Relaxed structures: PtBi with Fe on 5 of 10 Pt sites and Ga on 3 of 10 Bi sites

The cell and atoms relaxed within their starting symmetry. The learned potential PET-MAD chose the sites of any additives.

The crystal (Bi7Fe5Ga3Pt5), relaxed in r2SCAN:
20
Lattice="6.7844 0.0288 0.0284 0.0307 7.2991 -0.0575 -0.2884 -3.7163 8.3061" pbc="T T T"
Fe 3.515 3.639 0.003
Pt 0.073 0.119 0.079
Ga 5.8 2.436 0.843
Bi 2.426 1.304 0.898
Pt 1.168 3.857 1.577
Pt 4.823 0.16 1.963
Ga 0.27 6.14 2.336
Bi 3.68 4.901 2.418
Pt 5.799 3.332 3.274
Fe 2.648 0.016 3.364
Bi 1.504 2.423 4.057
Ga 4.958 1.14 4.259
Pt 0.364 -0.099 4.714
Fe 3.864 3.475 4.96
Bi 6.244 -2.5 5.774
Bi 2.876 -1.269 5.812
Fe 1.878 3.607 6.606
Fe 5.218 -0.076 6.71
Bi 0.802 1.161 7.341
Bi 4.236 2.403 7.488
